Relaxed structures: F-43m AlP(110) on R-3 ZnSnF6(01-12)

4 cells of AlP(110) on 3 of ZnSnF6(01-12), with [001] along [01-1-1]; the film is strained by +0.4% and −2.9% in the plane and +0.5% along its normal. The learned potential PET-MAD placed the film on the substrate, for up to three pairs of terminations. DFT then relaxed up to 6 Å on each side of the interface, with the rest of the substrate held and the rest of the film rigid, and the same atoms of each slab alone.

The interface (40 Al, 90 F, 40 P, 15 Sn and 15 Zn atoms), relaxed in r2SCAN+rVV10:
200
Lattice="0 5.4848 0 -15.0001 0 0 0 0 50.4" pbc="T T F"
F -11.791 4.758 6.702
F -6.791 4.758 6.702
F -1.791 4.758 6.702
F -14.153 0.159 8.011
F -9.153 0.159 8.011
F -4.153 0.159 8.011
F -13.511 2.898 7.954
F -8.511 2.898 7.954
F -3.511 2.898 7.954
Sn -12.523 4.571 8.445
Sn -7.523 4.571 8.445
Sn -2.523 4.571 8.445
Zn -14.989 1.805 8.646
Zn -9.989 1.805 8.646
Zn -4.989 1.805 8.646
F -11.631 0.788 9.04
F -6.631 0.788 9.04
F -1.631 0.788 9.04
F -10.963 3.456 9.027
F -5.963 3.456 9.027
F -0.963 3.456 9.027
F -13.174 4.374 10.319
F -8.174 4.374 10.319
F -3.174 4.374 10.319
F -14.212 1.616 10.461
F -9.212 1.616 10.461
F -4.212 1.616 10.461
F -11.593 2.421 11.7
F -6.593 2.421 11.7
F -1.593 2.421 11.7
F -10.874 5.192 11.695
F -5.874 5.192 11.695
F -0.874 5.192 11.695
Sn -10 1.39 12.251
Sn -5 1.39 12.251
Sn 0 1.39 12.251
Zn -12.5 4.132 12.251
Zn -7.5 4.132 12.251
Zn -2.5 4.132 12.251
F -13.391 0.372 12.792
F -8.391 0.372 12.792
F -3.391 0.372 12.792
F -14.13 3.082 12.798
F -9.13 3.082 12.798
F -4.13 3.082 12.798
F -10.739 1.165 14.073
F -5.739 1.165 14.073
F -0.739 1.165 14.073
F -11.761 3.894 14.11
F -6.761 3.894 14.11
F -1.761 3.894 14.11
F -13.37 1.977 15.386
F -8.37 1.977 15.386
F -3.37 1.977 15.386
F -14.109 4.687 15.391
F -9.109 4.687 15.391
F -4.109 4.687 15.391
Zn -10 0.927 15.932
Zn -5 0.927 15.932
Zn 0 0.927 15.932
Sn -12.5 3.669 15.932
Sn -7.5 3.669 15.932
Sn -2.5 3.669 15.932
F -10.891 2.651 16.474
F -5.891 2.651 16.474
F -0.891 2.651 16.474
F -11.63 5.361 16.48
F -6.63 5.361 16.48
F -1.63 5.361 16.48
F -14.261 0.689 17.792
F -9.261 0.689 17.792
F -4.261 0.689 17.792
F -13.239 3.444 17.755
F -8.239 3.444 17.755
F -3.239 3.444 17.755
F -11.609 1.481 19.073
F -6.609 1.481 19.073
F -1.609 1.481 19.073
F -10.87 4.256 19.067
F -5.87 4.256 19.067
F -0.87 4.256 19.067
Zn -12.518 3.215 19.519
Zn -7.506 3.211 19.514
Sn -10.009 0.46 19.632
Sn -5.001 0.46 19.639
Sn -0.004 0.461 19.644
Zn -2.487 3.196 19.637
F -4.114 2.154 20.144
F -13.37 4.927 20.131
F -8.396 4.918 20.137
F -9.107 2.141 20.174
F -14.109 2.158 20.167
F -3.385 4.912 20.15
F -11.689 2.914 21.283
F -6.739 2.944 21.294
F -10.701 0.244 21.453
F -5.658 0.305 21.48
F -0.617 0.252 21.467
F -1.957 2.857 21.646
F -9.324 3.764 22.644
F -8.464 1.019 22.763
F -14.193 3.583 22.792
F -13.471 1.036 22.866
Sn -12.453 2.702 23.035
Sn -7.66 2.778 22.986
F -4.215 4.097 22.966
F -3.471 1.207 23.172
Sn -2.69 2.976 23.462
F -11.833 4.502 23.515
F -6.982 4.536 23.46
F -10.825 1.806 23.613
F -5.99 1.993 23.646
F -1.529 4.57 23.623
Zn -10.008 5.396 23.613
Zn -5.284 0.094 23.78
Zn -14.642 5.177 23.859
F -1.148 2.224 24.661
F -8.301 2.672 24.938
F -12.696 2.631 25.067
F -3.851 2.747 25.187
P -10.118 0.182 26.003
P -14.011 0.095 26.061
P -6.233 0.269 26.071
P -2.715 5.453 26.177
Al -12.106 1.439 26.284
Al -0.947 1.387 26.312
Al -8.203 1.508 26.293
Al -4.332 1.554 26.473
Al -13.952 4.248 28.04
Al -10.14 4.313 27.99
Al -6.344 4.381 28.021
P -12.027 2.904 28.11
P -0.818 2.879 28.115
P -8.234 2.965 28.114
Al -2.648 4.348 28.184
P -4.516 2.972 28.278
P -13.898 0.137 30.002
P -10.15 0.154 29.994
P -6.428 0.165 30.037
P -2.643 0.196 30.113
Al -4.551 1.548 30.117
Al -12.025 1.559 30.062
Al -8.283 1.592 30.05
Al -0.76 1.564 30.072
P -12.033 2.918 32.004
P -8.283 2.918 32.004
P -4.533 2.918 32.004
P -0.783 2.918 32.004
Al -13.908 4.316 32.004
Al -10.158 4.316 32.004
Al -6.408 4.316 32.004
Al -2.658 4.316 32.004
P -13.908 0.176 33.945
P -10.158 0.176 33.945
P -6.408 0.176 33.945
P -2.658 0.176 33.945
Al -12.033 1.574 33.945
Al -8.283 1.574 33.945
Al -4.533 1.574 33.945
Al -0.783 1.574 33.945
P -12.033 2.918 35.886
P -8.283 2.918 35.886
P -4.533 2.918 35.886
P -0.783 2.918 35.886
Al -13.908 4.316 35.887
Al -10.158 4.316 35.887
Al -6.408 4.316 35.887
Al -2.658 4.316 35.887
P -13.908 0.176 37.828
P -10.158 0.176 37.828
P -6.408 0.176 37.828
P -2.658 0.176 37.828
Al -12.033 1.574 37.828
Al -8.283 1.574 37.828
Al -4.533 1.574 37.828
Al -0.783 1.574 37.828
Al -13.907 4.3 39.742
Al -10.157 4.3 39.742
Al -6.407 4.3 39.742
Al -2.657 4.3 39.742
P -12.033 2.893 39.785
P -8.283 2.893 39.785
P -4.533 2.893 39.785
P -0.783 2.893 39.785
P -13.91 0.177 41.682
P -10.16 0.177 41.682
P -6.41 0.177 41.682
P -2.66 0.177 41.682
Al -12.034 1.579 41.789
Al -8.284 1.579 41.789
Al -4.534 1.579 41.789
Al -0.784 1.579 41.789
Al -13.912 3.905 43.197
Al -10.162 3.905 43.197
Al -6.412 3.905 43.197
Al -2.662 3.905 43.197
P -12.038 2.766 43.83
P -8.288 2.766 43.83
P -4.538 2.766 43.83
P -0.788 2.766 43.83

The strained slab of F-43m AlP(110) alone (40 Al and 40 P atoms), relaxed in r2SCAN+rVV10:
80
Lattice="0 5.4848 0 -15.0001 0 0 0 0 32" pbc="T T F"
P -13.949 0.015 7.068
P -10.199 0.015 7.068
P -6.449 0.014 7.067
P -2.699 0.015 7.067
Al -12.074 1.166 7.697
Al -8.324 1.166 7.697
Al -4.574 1.165 7.697
Al -0.824 1.165 7.697
Al -13.949 4.321 9.112
Al -10.199 4.321 9.112
Al -6.448 4.321 9.112
Al -2.699 4.321 9.112
P -12.074 2.915 9.223
P -8.324 2.915 9.223
P -4.573 2.915 9.223
P -0.824 2.915 9.223
P -13.948 0.14 11.123
P -10.198 0.14 11.123
P -6.448 0.139 11.123
P -2.698 0.14 11.123
Al -12.073 1.552 11.168
Al -8.323 1.552 11.168
Al -4.573 1.552 11.168
Al -0.823 1.552 11.168
P -12.073 2.909 13.09
P -8.323 2.909 13.09
P -4.573 2.909 13.09
P -0.823 2.909 13.09
Al -13.948 4.308 13.09
Al -10.198 4.308 13.09
Al -6.448 4.308 13.09
Al -2.698 4.308 13.09
P -13.948 0.167 15.031
P -10.198 0.167 15.031
P -6.448 0.167 15.031
P -2.698 0.167 15.031
Al -12.073 1.565 15.031
Al -8.323 1.565 15.031
Al -4.573 1.565 15.031
Al -0.823 1.565 15.031
P -12.073 2.909 16.972
P -8.323 2.909 16.972
P -4.573 2.909 16.972
P -0.823 2.909 16.972
Al -13.948 4.308 16.972
Al -10.198 4.308 16.972
Al -6.448 4.308 16.972
Al -2.698 4.308 16.972
P -13.948 0.167 18.913
P -10.198 0.167 18.913
P -6.448 0.167 18.913
P -2.698 0.167 18.913
Al -12.073 1.565 18.914
Al -8.323 1.565 18.914
Al -4.573 1.565 18.914
Al -0.823 1.565 18.914
Al -13.947 4.291 20.827
Al -10.197 4.291 20.827
Al -6.447 4.291 20.827
Al -2.697 4.291 20.827
P -12.073 2.885 20.871
P -8.323 2.885 20.871
P -4.573 2.885 20.871
P -0.823 2.885 20.871
P -13.951 0.168 22.767
P -10.201 0.168 22.767
P -6.451 0.168 22.767
P -2.701 0.168 22.767
Al -12.075 1.57 22.875
Al -8.325 1.57 22.875
Al -4.574 1.57 22.875
Al -0.824 1.57 22.875
Al -13.953 3.896 24.283
Al -10.203 3.896 24.283
Al -6.452 3.896 24.283
Al -2.703 3.896 24.283
P -12.078 2.757 24.916
P -8.328 2.757 24.916
P -4.578 2.757 24.916
P -0.828 2.757 24.916
